Relaxed point defects in Mg2Ga2SeS4 (P-3m1)

Each is one defect in a periodic cell, named by the atoms that it adds and removes. Nearby atoms may have rearranged, and its site needn't be the most stable one. Unless it was free, the lattice is the bulk crystal's, which may come from another functional.

W in place of one Ga atom (Ga13Mg14S28Se7W, charge -2, atomic moments summing to 0.9 μB), loosely relaxed in r2SCAN+rVV10:
63
Lattice="7.468 6.4674 0 -1.867 9.7012 0 0 0 15.3434" pbc="T T T"
Se 0.011 0.039 0.006
Se 0.011 6.509 0.027
Se 3.735 6.507 0.034
Se 1.875 9.748 0.021
Se 5.615 9.741 0.017
Se 3.746 12.967 0.014
Se 1.892 3.257 0.056
Mg 0.008 2.191 1.609
Mg 1.875 5.428 1.629
Mg 5.609 5.428 1.598
Mg 0.014 8.666 1.607
Mg 3.74 8.657 1.608
Mg 1.886 11.894 1.622
Mg 5.613 11.89 1.608
S 5.609 14.053 2.936
S 0.009 4.346 2.973
S 3.748 4.347 2.964
S 1.877 7.583 2.976
S 5.612 7.581 2.953
S 0.009 10.815 2.958
S 3.746 10.807 2.95
Ga 5.614 7.578 5.141
Ga 0.013 10.802 5.144
Ga 3.745 10.81 5.138
Ga 5.612 14.046 5.121
Ga 0.014 4.349 5.167
Ga 3.754 4.339 5.152
Ga 1.882 7.578 5.167
S 0.013 2.18 6.119
S 1.887 5.419 6.122
S 5.621 5.426 6.11
S -0.008 8.651 6.115
S 3.752 8.66 6.117
S 1.872 11.881 6.118
S 5.593 11.905 6.102
S -0.133 4.453 9.001
S 1.889 7.585 9.205
S 3.794 4.231 9.291
S 0.005 10.729 9.277
S 3.816 10.724 9.279
S 5.611 14.055 9.291
S 5.633 7.51 9.361
W 0.148 2.363 10.098
Ga 1.931 11.735 10.124
Ga 5.577 5.371 10.205
Ga 3.682 8.503 10.174
Ga 0.113 8.557 10.158
Ga 5.626 11.87 10.153
Ga 1.797 4.133 10.648
S -0.057 2.175 12.401
S 5.59 5.392 12.428
S 1.878 5.458 12.437
S -0.009 8.676 12.393
S 3.724 8.669 12.408
S 1.876 11.885 12.378
S 5.643 11.874 12.385
Mg 0.053 4.351 13.712
Mg 3.71 4.351 13.693
Mg 1.858 7.625 13.669
Mg 5.564 7.559 13.667
Mg 0.004 10.833 13.665
Mg 3.753 10.827 13.651
Mg 5.614 14.038 13.652

W in place of one Ga atom (Ga13Mg14S28Se7W, atomic moments summing to 0.9 μB), relaxed in r2SCAN+rVV10:
63
Lattice="7.468 6.4674 0 -1.867 9.7012 0 0 0 15.3434" pbc="T T T"
Se 0.001 6.489 0.026
Se 3.722 6.466 0.025
Se 1.88 9.702 0.024
Se 3.736 12.94 0.018
Mg 0.002 2.16 1.624
Mg 1.864 5.394 1.643
Mg 5.6 5.39 1.628
Mg 0.009 8.633 1.642
Mg 3.737 8.619 1.643
Mg 1.876 11.861 1.633
Mg 5.601 11.865 1.632
S -0.001 4.31 2.944
S 3.735 4.313 2.947
S 5.61 7.546 2.945
S 0.002 10.787 2.945
S 3.74 10.777 2.947
S 5.604 14.021 2.943
S 1.87 7.548 2.963
Ga 0.003 4.309 5.132
Ga 3.748 4.306 5.134
Ga 1.868 7.545 5.149
Ga 5.608 7.541 5.133
Ga 0.016 10.774 5.134
Ga 3.744 10.779 5.134
Ga 5.607 14.012 5.129
S 0.005 2.155 6.104
S 1.872 5.382 6.098
S 5.607 5.39 6.105
S -0.007 8.628 6.112
S 3.74 8.626 6.106
S 1.871 11.855 6.112
S 5.601 11.86 6.104
S 0.018 4.413 9.218
S 3.725 4.27 9.269
S 1.865 7.52 9.266
S 5.63 7.488 9.299
S -0.044 10.738 9.313
S 3.754 10.745 9.272
S 5.582 13.993 9.259
W -0.018 2.247 10.105
Ga 5.59 5.334 10.222
Ga 1.908 5.377 10.237
Ga -0.016 8.571 10.216
Ga 3.738 8.561 10.221
Ga 1.863 11.783 10.215
Ga 5.572 11.849 10.228
S -0.002 2.172 12.316
S 1.863 5.392 12.431
S 5.597 5.4 12.419
S -0.008 8.63 12.415
S 3.741 8.636 12.422
S 1.86 11.866 12.415
S 5.608 11.859 12.424
Mg 3.739 4.316 13.719
Mg 1.868 7.559 13.711
Mg 3.73 10.795 13.715
Mg 5.595 14.021 13.717
Mg -0.001 4.369 13.778
Mg 5.55 7.531 13.763
Mg 0.048 10.761 13.756
Se 0.003 0.019 15.326
Se 1.861 3.232 15.335
Se 5.607 9.703 15.336
